Relaxed structures from a DFT study of pyridine adsorbed on hydroxylated rutile SnO2(110), with 4.7 terminal OH and 4.7 bridging OH per nm²

They can include metastable forms and reference structures, such as a clean host or a free molecule. Learned potentials proposed many of the starting structures, and made any amorphous part.

A slab (C5H29NO108Sn48), relaxed in r2SCAN+rVV10 with the first 90 atoms held:
191
Lattice="11.7086 0 0 4.0184 10.9974 0 0 0 36" pbc="T T F"
H 0.828 0.143 5.003
H 3.453 1.976 5.006
H 6.062 3.806 5
H 8.692 5.643 5.003
H 11.317 7.475 5.007
H 13.927 9.304 5.001
O 2.922 1.295 5.444
O 5.537 3.125 5.444
O 8.164 4.962 5.444
O 10.786 6.794 5.445
O 13.402 8.622 5.445
O 4.319 10.459 5.444
H 6.565 1.755 5.693
H 9.187 3.588 5.692
H 11.807 5.422 5.694
H 2.718 7.256 5.695
H 5.341 9.089 5.694
H 7.963 10.921 5.693
O 7.095 1.01 6.107
O 9.716 2.843 6.107
O 12.337 4.676 6.109
O 3.249 6.51 6.108
O 5.871 8.343 6.108
O 8.492 10.176 6.108
O 9.669 0.12 7.24
O 12.29 1.953 7.241
O 3.202 3.786 7.242
O 5.824 5.619 7.24
O 8.445 7.452 7.241
O 11.066 9.284 7.242
Sn 2.659 1.777 7.392
Sn 5.279 3.61 7.392
Sn 7.901 5.443 7.391
Sn 10.522 7.275 7.392
Sn 13.143 9.109 7.392
Sn 4.056 10.942 7.392
Sn 8.5 1.793 7.465
Sn 11.122 3.626 7.466
Sn 2.034 5.459 7.466
Sn 4.655 7.292 7.465
Sn 7.277 9.125 7.465
Sn 9.898 10.958 7.466
O 4.719 1.633 7.638
O 7.339 3.466 7.635
O 9.961 5.299 7.638
O 12.582 7.132 7.638
O 3.494 8.965 7.635
O 6.116 10.798 7.637
O 7.262 0.776 8.745
O 9.883 2.609 8.745
O 12.504 4.442 8.746
O 3.417 6.274 8.745
O 6.038 8.107 8.745
O 8.659 9.94 8.746
O 11.658 0.071 9.449
O 2.571 1.904 9.449
O 5.192 3.738 9.449
O 7.813 5.571 9.449
O 10.434 7.403 9.45
O 13.056 9.236 9.45
Sn 1.314 0.911 10.747
O 5.114 1.058 10.712
Sn 3.936 2.744 10.747
O 7.735 2.891 10.712
Sn 6.556 4.577 10.747
O 10.356 4.724 10.713
Sn 9.178 6.41 10.747
O 12.977 6.557 10.713
Sn 11.799 8.243 10.747
O 3.89 8.39 10.713
Sn 14.42 10.076 10.748
O 6.511 10.223 10.714
Sn 7.173 0.904 10.802
Sn 9.794 2.737 10.802
Sn 12.415 4.57 10.802
Sn 3.328 6.403 10.802
Sn 5.949 8.236 10.802
Sn 8.57 10.069 10.803
O 9.226 0.759 10.857
O 11.847 2.592 10.857
O 2.76 4.425 10.857
O 5.381 6.258 10.858
O 8.002 8.091 10.858
O 10.623 9.924 10.857
O 2.657 1.782 12.054
O 5.278 3.615 12.054
O 7.899 5.448 12.054
O 10.52 7.28 12.055
O 13.141 9.114 12.055
O 4.054 10.947 12.054
O 7.12 0.974 12.848
O 9.744 2.811 12.847
O 12.363 4.642 12.847
O 3.279 6.477 12.847
O 5.9 8.309 12.85
O 8.521 10.14 12.851
O 9.645 0.166 14.043
O 12.262 1.998 14.042
O 3.173 3.83 14.043
O 5.797 5.665 14.043
O 8.417 7.495 14.043
O 11.039 9.329 14.047
Sn 11.696 0.02 14.103
Sn 8.466 1.846 14.149
Sn 2.606 1.852 14.101
Sn 5.227 3.686 14.098
Sn 7.849 5.518 14.098
Sn 10.47 7.351 14.098
Sn 13.092 9.186 14.099
Sn 5.842 0.013 14.163
O 4.665 1.7 14.185
O 7.287 3.532 14.191
Sn 11.087 3.679 14.154
O 9.908 5.363 14.19
Sn 13.708 5.512 14.15
O 12.53 7.198 14.192
Sn 4.623 7.347 14.157
O 3.443 9.031 14.19
Sn 7.243 9.177 14.16
O 6.063 10.863 14.195
O 7.222 0.847 15.448
O 3.364 6.347 15.447
O 9.832 2.682 15.452
O 12.451 4.518 15.452
O 5.987 8.187 15.461
O 8.604 10.009 15.461
O 5.135 3.821 16.15
O 11.61 0.148 16.163
O 2.508 1.98 16.159
O 7.761 5.648 16.155
O 10.381 7.473 16.151
O 13.008 9.313 16.154
O 5.065 1.132 17.194
O 7.688 2.956 17.267
O 10.302 4.785 17.273
O 12.929 6.618 17.269
O 3.831 8.45 17.253
O 6.464 10.284 17.302
Sn 3.903 2.79 17.43
Sn 6.519 4.625 17.427
Sn 9.14 6.463 17.433
Sn 11.767 8.292 17.424
Sn 14.387 10.126 17.438
Sn 1.282 0.96 17.451
Sn 7.117 0.978 17.501
Sn 9.744 2.809 17.508
Sn 12.366 4.641 17.509
Sn 3.28 6.473 17.499
Sn 5.898 8.309 17.524
Sn 8.523 10.154 17.527
O 10.605 9.962 17.644
O 9.196 0.803 17.678
O 11.819 2.633 17.671
O 2.733 4.467 17.662
O 5.353 6.296 17.654
O 7.976 8.139 17.688
O 2.692 1.745 18.797
O 5.311 3.573 18.787
O 7.923 5.406 18.792
O 10.558 7.234 18.777
O 13.167 9.073 18.797
O 4.083 10.899 18.803
H 3.227 1.008 19.228
H 5.847 2.816 19.185
H 8.455 4.659 19.198
H 11.084 6.491 19.199
H 13.697 8.324 19.201
H 4.609 10.145 19.212
O 6.783 1.424 19.447
O 8.369 10.764 19.434
O 9.484 3.292 19.466
O 12.1 5.112 19.464
O 3.026 6.953 19.456
O 5.545 8.714 19.471
H 6.077 0.814 19.737
H 4.904 8.064 19.8
H 8.974 2.6 19.908
H 11.543 4.436 19.876
H 2.509 6.263 19.895
H 8.399 10.021 20.102
H 7.368 7.485 20.903
N 8.982 8.738 21.103
C 8.4 7.544 21.231
H 10.707 9.843 21.314
C 10.262 8.863 21.46
C 9.071 6.434 21.729
H 8.561 5.482 21.806
C 11.01 7.813 21.971
C 10.4 6.572 22.107
H 12.047 7.964 22.24
H 10.956 5.725 22.491

A slab (C5H29NO108Sn48), relaxed in r2SCAN+rVV10 with the first 90 atoms held:
191
Lattice="11.7086 0 0 4.0184 10.9974 0 0 0 36" pbc="T T F"
H 0.828 0.143 5.003
H 3.453 1.976 5.006
H 6.062 3.806 5
H 8.692 5.643 5.003
H 11.317 7.475 5.007
H 13.927 9.304 5.001
O 2.922 1.295 5.444
O 5.537 3.125 5.444
O 8.164 4.962 5.444
O 10.786 6.794 5.445
O 13.402 8.622 5.445
O 4.319 10.459 5.444
H 6.565 1.755 5.693
H 9.187 3.588 5.692
H 11.807 5.422 5.694
H 2.718 7.256 5.695
H 5.341 9.089 5.694
H 7.963 10.921 5.693
O 7.095 1.01 6.107
O 9.716 2.843 6.107
O 12.337 4.676 6.109
O 3.249 6.51 6.108
O 5.871 8.343 6.108
O 8.492 10.176 6.108
O 9.669 0.12 7.24
O 12.29 1.953 7.241
O 3.202 3.786 7.242
O 5.824 5.619 7.24
O 8.445 7.452 7.241
O 11.066 9.284 7.242
Sn 2.659 1.777 7.392
Sn 5.279 3.61 7.392
Sn 7.901 5.443 7.391
Sn 10.522 7.275 7.392
Sn 13.143 9.109 7.392
Sn 4.056 10.942 7.392
Sn 8.5 1.793 7.465
Sn 11.122 3.626 7.466
Sn 2.034 5.459 7.466
Sn 4.655 7.292 7.465
Sn 7.277 9.125 7.465
Sn 9.898 10.958 7.466
O 4.719 1.633 7.638
O 7.339 3.466 7.635
O 9.961 5.299 7.638
O 12.582 7.132 7.638
O 3.494 8.965 7.635
O 6.116 10.798 7.637
O 7.262 0.776 8.745
O 9.883 2.609 8.745
O 12.504 4.442 8.746
O 3.417 6.274 8.745
O 6.038 8.107 8.745
O 8.659 9.94 8.746
O 11.658 0.071 9.449
O 2.571 1.904 9.449
O 5.192 3.738 9.449
O 7.813 5.571 9.449
O 10.434 7.403 9.45
O 13.056 9.236 9.45
Sn 1.314 0.911 10.747
O 5.114 1.058 10.712
Sn 3.936 2.744 10.747
O 7.735 2.891 10.712
Sn 6.556 4.577 10.747
O 10.356 4.724 10.713
Sn 9.178 6.41 10.747
O 12.977 6.557 10.713
Sn 11.799 8.243 10.747
O 3.89 8.39 10.713
Sn 14.42 10.076 10.748
O 6.511 10.223 10.714
Sn 7.173 0.904 10.802
Sn 9.794 2.737 10.802
Sn 12.415 4.57 10.802
Sn 3.328 6.403 10.802
Sn 5.949 8.236 10.802
Sn 8.57 10.069 10.803
O 9.226 0.759 10.857
O 11.847 2.592 10.857
O 2.76 4.425 10.857
O 5.381 6.258 10.858
O 8.002 8.091 10.858
O 10.623 9.924 10.857
O 2.657 1.782 12.054
O 5.278 3.615 12.054
O 7.899 5.448 12.054
O 10.52 7.28 12.055
O 13.141 9.114 12.055
O 4.054 10.947 12.054
O 7.126 0.975 12.846
O 9.752 2.806 12.85
O 3.276 6.467 12.848
O 5.9 8.306 12.845
O 8.522 10.139 12.847
O 12.369 4.637 12.853
O 8.417 7.496 14.046
Sn 11.695 0.017 14.099
O 9.642 0.165 14.051
Sn 2.609 1.851 14.099
O 12.264 1.995 14.054
Sn 5.231 3.685 14.098
O 3.178 3.829 14.054
Sn 7.853 5.517 14.101
O 5.799 5.664 14.05
Sn 4.619 7.343 14.146
Sn 10.473 7.346 14.1
Sn 13.092 9.183 14.1
O 11.04 9.328 14.05
Sn 5.848 0.013 14.151
O 4.669 1.698 14.186
Sn 8.469 1.849 14.151
O 7.29 3.532 14.183
Sn 11.092 3.68 14.166
O 9.909 5.361 14.186
Sn 13.705 5.508 14.167
O 12.532 7.197 14.189
O 3.441 9.029 14.183
Sn 7.242 9.176 14.151
O 6.065 10.861 14.186
O 7.208 0.862 15.449
O 5.976 8.191 15.446
O 8.607 10.019 15.448
O 9.823 2.694 15.458
O 12.445 4.526 15.472
O 3.364 6.361 15.45
O 10.391 7.454 16.149
O 11.611 0.125 16.155
O 2.53 1.964 16.153
O 5.162 3.797 16.153
O 7.779 5.631 16.161
O 13.01 9.301 16.159
O 5.061 1.116 17.288
O 7.69 2.953 17.283
O 10.319 4.788 17.331
O 12.931 6.613 17.297
O 3.839 8.449 17.286
O 6.466 10.288 17.282
Sn 1.28 0.957 17.428
Sn 3.907 2.793 17.426
Sn 6.529 4.628 17.435
Sn 11.764 8.283 17.428
Sn 14.385 10.122 17.439
Sn 7.126 0.981 17.504
Sn 9.753 2.807 17.516
Sn 3.285 6.468 17.506
Sn 9.149 6.458 17.451
Sn 5.897 8.31 17.5
Sn 8.53 10.127 17.5
O 11.816 2.612 17.626
O 2.761 4.466 17.61
Sn 12.376 4.639 17.554
O 7.957 8.127 17.63
O 10.609 9.982 17.644
O 9.199 0.796 17.667
O 5.363 6.3 17.655
O 10.488 7.337 18.727
O 2.686 1.748 18.794
O 5.31 3.58 18.795
O 7.926 5.407 18.809
O 13.174 9.069 18.803
O 4.085 10.905 18.799
H 3.211 1.011 19.207
H 5.843 2.837 19.203
H 8.457 4.662 19.215
H 13.699 8.318 19.205
H 4.615 10.158 19.205
O 6.848 1.431 19.471
O 9.483 3.253 19.475
O 12.356 4.836 19.537
O 3.029 6.907 19.469
O 5.657 8.781 19.463
O 8.279 10.545 19.475
H 6.232 0.784 19.842
H 10.655 7.448 19.769
H 7.652 9.902 19.843
H 8.938 2.567 19.886
H 11.671 4.255 19.895
H 2.491 6.2 19.858
H 5.13 8.093 19.895
H 10.103 9.674 20.77
N 11.19 7.95 21.057
C 10.942 9.24 21.308
H 12.383 6.313 21.382
C 12.22 7.35 21.659
C 11.719 9.984 22.179
H 7.479 0.033 22.342
C 13.046 8.024 22.544
C 12.794 9.365 22.804
H 13.881 7.51 23.002
H 13.433 9.923 23.477

A slab (C5H29NO108Sn48), relaxed in r2SCAN+rVV10 with the first 90 atoms held:
191
Lattice="11.7086 0 0 4.0184 10.9974 0 0 0 36" pbc="T T F"
H 0.828 0.143 5.003
H 3.453 1.976 5.006
H 6.062 3.806 5
H 8.692 5.643 5.003
H 11.317 7.475 5.007
H 13.927 9.304 5.001
O 2.922 1.295 5.444
O 5.537 3.125 5.444
O 8.164 4.962 5.444
O 10.786 6.794 5.445
O 13.402 8.622 5.445
O 4.319 10.459 5.444
H 6.565 1.755 5.693
H 9.187 3.588 5.692
H 11.807 5.422 5.694
H 2.718 7.256 5.695
H 5.341 9.089 5.694
H 7.963 10.921 5.693
O 7.095 1.01 6.107
O 9.716 2.843 6.107
O 12.337 4.676 6.109
O 3.249 6.51 6.108
O 5.871 8.343 6.108
O 8.492 10.176 6.108
O 9.669 0.12 7.24
O 12.29 1.953 7.241
O 3.202 3.786 7.242
O 5.824 5.619 7.24
O 8.445 7.452 7.241
O 11.066 9.284 7.242
Sn 2.659 1.777 7.392
Sn 5.279 3.61 7.392
Sn 7.901 5.443 7.391
Sn 10.522 7.275 7.392
Sn 13.143 9.109 7.392
Sn 4.056 10.942 7.392
Sn 8.5 1.793 7.465
Sn 11.122 3.626 7.466
Sn 2.034 5.459 7.466
Sn 4.655 7.292 7.465
Sn 7.277 9.125 7.465
Sn 9.898 10.958 7.466
O 4.719 1.633 7.638
O 7.339 3.466 7.635
O 9.961 5.299 7.638
O 12.582 7.132 7.638
O 3.494 8.965 7.635
O 6.116 10.798 7.637
O 7.262 0.776 8.745
O 9.883 2.609 8.745
O 12.504 4.442 8.746
O 3.417 6.274 8.745
O 6.038 8.107 8.745
O 8.659 9.94 8.746
O 11.658 0.071 9.449
O 2.571 1.904 9.449
O 5.192 3.738 9.449
O 7.813 5.571 9.449
O 10.434 7.403 9.45
O 13.056 9.236 9.45
Sn 1.314 0.911 10.747
O 5.114 1.058 10.712
Sn 3.936 2.744 10.747
O 7.735 2.891 10.712
Sn 6.556 4.577 10.747
O 10.356 4.724 10.713
Sn 9.178 6.41 10.747
O 12.977 6.557 10.713
Sn 11.799 8.243 10.747
O 3.89 8.39 10.713
Sn 14.42 10.076 10.748
O 6.511 10.223 10.714
Sn 7.173 0.904 10.802
Sn 9.794 2.737 10.802
Sn 12.415 4.57 10.802
Sn 3.328 6.403 10.802
Sn 5.949 8.236 10.802
Sn 8.57 10.069 10.803
O 9.226 0.759 10.857
O 11.847 2.592 10.857
O 2.76 4.425 10.857
O 5.381 6.258 10.858
O 8.002 8.091 10.858
O 10.623 9.924 10.857
O 2.657 1.782 12.054
O 5.278 3.615 12.054
O 7.899 5.448 12.054
O 10.52 7.28 12.055
O 13.141 9.114 12.055
O 4.054 10.947 12.054
O 7.131 0.974 12.85
O 12.363 4.634 12.848
O 3.278 6.474 12.844
O 5.9 8.307 12.847
O 8.523 10.14 12.847
O 9.747 2.805 12.853
O 3.177 3.832 14.05
O 5.795 5.664 14.046
O 8.418 7.497 14.049
Sn 11.696 0.019 14.099
O 9.642 0.163 14.054
Sn 2.61 1.853 14.098
O 12.264 1.997 14.054
Sn 5.231 3.685 14.101
Sn 7.851 5.515 14.099
Sn 13.705 5.511 14.146
Sn 10.47 7.351 14.1
Sn 13.092 9.182 14.1
O 11.038 9.33 14.051
Sn 5.848 0.017 14.152
O 4.668 1.7 14.183
Sn 8.471 1.848 14.166
O 7.287 3.529 14.185
Sn 11.083 3.676 14.168
O 9.91 5.365 14.189
O 12.528 7.197 14.184
Sn 4.62 7.344 14.151
O 3.443 9.029 14.186
Sn 7.244 9.179 14.15
O 6.065 10.863 14.187
O 3.354 6.359 15.445
O 5.985 8.188 15.448
O 8.603 10.026 15.449
O 7.201 0.863 15.458
O 9.822 2.694 15.473
O 12.451 4.53 15.451
O 7.769 5.623 16.147
O 11.616 0.133 16.153
O 2.54 1.966 16.153
O 5.157 3.8 16.161
O 10.385 7.47 16.16
O 13.005 9.291 16.155
O 5.067 1.122 17.281
O 7.697 2.958 17.331
O 10.308 4.782 17.297
O 12.924 6.619 17.288
O 3.84 8.457 17.277
O 6.457 10.282 17.293
Sn 1.284 0.963 17.427
Sn 3.906 2.797 17.435
Sn 6.526 4.629 17.45
Sn 9.139 6.451 17.429
Sn 11.761 8.291 17.44
Sn 14.383 10.125 17.427
Sn 7.13 0.977 17.517
Sn 12.37 4.638 17.507
Sn 3.273 6.479 17.499
Sn 5.905 8.297 17.501
Sn 8.522 10.148 17.504
O 9.193 0.782 17.627
O 11.847 2.636 17.609
Sn 9.753 2.809 17.556
O 5.333 6.297 17.629
O 2.74 4.47 17.656
O 7.984 8.152 17.652
O 10.595 9.963 17.665
O 7.87 5.498 18.726
O 2.687 1.75 18.795
O 5.303 3.577 18.808
O 10.549 7.239 18.805
O 13.169 9.075 18.799
O 4.08 10.914 18.793
H 3.22 1.007 19.203
H 5.835 2.832 19.214
H 11.074 6.488 19.206
H 13.7 8.329 19.205
H 4.604 10.176 19.205
O 6.857 1.421 19.474
O 9.743 3.005 19.54
O 12.113 5.073 19.471
O 3.039 6.953 19.462
O 5.631 8.705 19.475
O 8.257 10.608 19.47
H 7.968 5.705 19.769
H 4.986 8.068 19.821
H 6.306 0.737 19.881
H 9.061 2.423 19.902
H 11.579 4.362 19.857
H 2.518 6.265 19.899
H 7.671 9.947 19.861
H 7.309 7.92 20.886
N 8.448 6.215 21.053
H 9.683 4.591 21.264
C 8.159 7.474 21.396
C 9.492 5.6 21.616
C 8.91 8.172 22.328
C 10.292 6.229 22.557
H 8.655 9.195 22.572
C 9.998 7.538 22.914
H 11.136 5.704 22.985
H 10.614 8.062 23.635

A slab (C5H29NO108Sn48), relaxed in r2SCAN+rVV10 with the first 90 atoms held:
191
Lattice="11.7086 0 0 4.0184 10.9974 0 0 0 36" pbc="T T F"
H 0.828 0.143 5.003
H 3.453 1.976 5.006
H 6.062 3.806 5
H 8.692 5.643 5.003
H 11.317 7.475 5.007
H 13.927 9.304 5.001
O 2.922 1.295 5.444
O 5.537 3.125 5.444
O 8.164 4.962 5.444
O 10.786 6.794 5.445
O 13.402 8.622 5.445
O 4.319 10.459 5.444
H 6.565 1.755 5.693
H 9.187 3.588 5.692
H 11.807 5.422 5.694
H 2.718 7.256 5.695
H 5.341 9.089 5.694
H 7.963 10.921 5.693
O 7.095 1.01 6.107
O 9.716 2.843 6.107
O 12.337 4.676 6.109
O 3.249 6.51 6.108
O 5.871 8.343 6.108
O 8.492 10.176 6.108
O 9.669 0.12 7.24
O 12.29 1.953 7.241
O 3.202 3.786 7.242
O 5.824 5.619 7.24
O 8.445 7.452 7.241
O 11.066 9.284 7.242
Sn 2.659 1.777 7.392
Sn 5.279 3.61 7.392
Sn 7.901 5.443 7.391
Sn 10.522 7.275 7.392
Sn 13.143 9.109 7.392
Sn 4.056 10.942 7.392
Sn 8.5 1.793 7.465
Sn 11.122 3.626 7.466
Sn 2.034 5.459 7.466
Sn 4.655 7.292 7.465
Sn 7.277 9.125 7.465
Sn 9.898 10.958 7.466
O 4.719 1.633 7.638
O 7.339 3.466 7.635
O 9.961 5.299 7.638
O 12.582 7.132 7.638
O 3.494 8.965 7.635
O 6.116 10.798 7.637
O 7.262 0.776 8.745
O 9.883 2.609 8.745
O 12.504 4.442 8.746
O 3.417 6.274 8.745
O 6.038 8.107 8.745
O 8.659 9.94 8.746
O 11.658 0.071 9.449
O 2.571 1.904 9.449
O 5.192 3.738 9.449
O 7.813 5.571 9.449
O 10.434 7.403 9.45
O 13.056 9.236 9.45
Sn 1.314 0.911 10.747
O 5.114 1.058 10.712
Sn 3.936 2.744 10.747
O 7.735 2.891 10.712
Sn 6.556 4.577 10.747
O 10.356 4.724 10.713
Sn 9.178 6.41 10.747
O 12.977 6.557 10.713
Sn 11.799 8.243 10.747
O 3.89 8.39 10.713
Sn 14.42 10.076 10.748
O 6.511 10.223 10.714
Sn 7.173 0.904 10.802
Sn 9.794 2.737 10.802
Sn 12.415 4.57 10.802
Sn 3.328 6.403 10.802
Sn 5.949 8.236 10.802
Sn 8.57 10.069 10.803
O 9.226 0.759 10.857
O 11.847 2.592 10.857
O 2.76 4.425 10.857
O 5.381 6.258 10.858
O 8.002 8.091 10.858
O 10.623 9.924 10.857
O 2.657 1.782 12.054
O 5.278 3.615 12.054
O 7.899 5.448 12.054
O 10.52 7.28 12.055
O 13.141 9.114 12.055
O 4.054 10.947 12.054
O 7.123 0.977 12.849
O 9.744 2.809 12.848
O 12.364 4.642 12.848
O 3.277 6.477 12.847
O 5.898 8.309 12.848
O 8.521 10.142 12.848
O 9.641 0.165 14.045
O 12.262 1.999 14.045
O 3.176 3.832 14.043
O 5.795 5.665 14.041
O 8.417 7.498 14.043
O 11.039 9.331 14.044
Sn 11.694 0.021 14.1
Sn 2.607 1.854 14.099
Sn 5.229 3.687 14.101
Sn 7.849 5.519 14.099
Sn 10.47 7.353 14.099
Sn 13.092 9.185 14.101
Sn 5.845 0.015 14.156
O 4.666 1.7 14.19
Sn 8.466 1.847 14.156
O 7.287 3.532 14.19
Sn 11.086 3.68 14.158
O 9.908 5.366 14.189
Sn 13.708 5.513 14.152
O 12.53 7.199 14.192
Sn 4.62 7.345 14.154
O 3.442 9.031 14.191
Sn 7.242 9.179 14.153
O 6.063 10.864 14.19
O 12.457 4.518 15.45
O 7.209 0.854 15.456
O 9.83 2.682 15.454
O 3.365 6.35 15.452
O 5.985 8.185 15.452
O 8.607 10.015 15.452
O 11.607 0.144 16.156
O 2.521 1.98 16.155
O 5.143 3.814 16.157
O 7.756 5.649 16.152
O 10.382 7.485 16.155
O 13.003 9.313 16.159
O 10.307 4.79 17.238
O 5.059 1.12 17.262
O 7.687 2.955 17.278
O 12.928 6.623 17.272
O 3.836 8.453 17.271
O 6.459 10.286 17.27
Sn 1.28 0.963 17.434
Sn 3.903 2.795 17.435
Sn 6.525 4.629 17.441
Sn 9.145 6.46 17.429
Sn 11.764 8.294 17.437
Sn 14.385 10.129 17.437
Sn 7.122 0.979 17.515
Sn 9.745 2.812 17.515
Sn 12.362 4.645 17.506
Sn 3.279 6.474 17.509
Sn 5.899 8.309 17.507
Sn 8.52 10.142 17.508
O 9.199 0.804 17.668
O 11.823 2.635 17.65
O 2.732 4.468 17.664
O 5.354 6.302 17.666
O 7.974 8.135 17.663
O 10.597 9.967 17.665
O 2.686 1.745 18.795
O 5.306 3.573 18.795
O 7.936 5.415 18.778
O 10.55 7.24 18.794
O 13.17 9.077 18.798
O 4.082 10.913 18.794
H 3.214 1 19.207
H 5.843 2.821 19.2
H 8.478 4.684 19.205
H 11.08 6.487 19.198
H 13.698 8.334 19.211
H 4.611 10.165 19.204
O 9.555 3.365 19.445
O 6.835 1.465 19.456
O 12.079 5.112 19.456
O 3.024 6.941 19.467
O 5.616 8.784 19.459
O 8.257 10.611 19.462
H 11.495 4.443 19.848
H 6.31 0.781 19.896
H 2.477 6.265 19.892
H 5.059 8.103 19.865
H 7.716 9.929 19.884
H 9.04 2.768 20.007
H 5.135 6.136 21.533
H 5.959 3.798 21.599
C 6.655 4.626 21.684
C 6.194 5.937 21.652
H 6.798 8.001 21.74
N 7.942 4.298 21.81
C 7.118 6.966 21.766
C 8.819 5.3 21.918
C 8.461 6.642 21.901
H 9.862 5.011 22.016
H 9.22 7.411 21.985
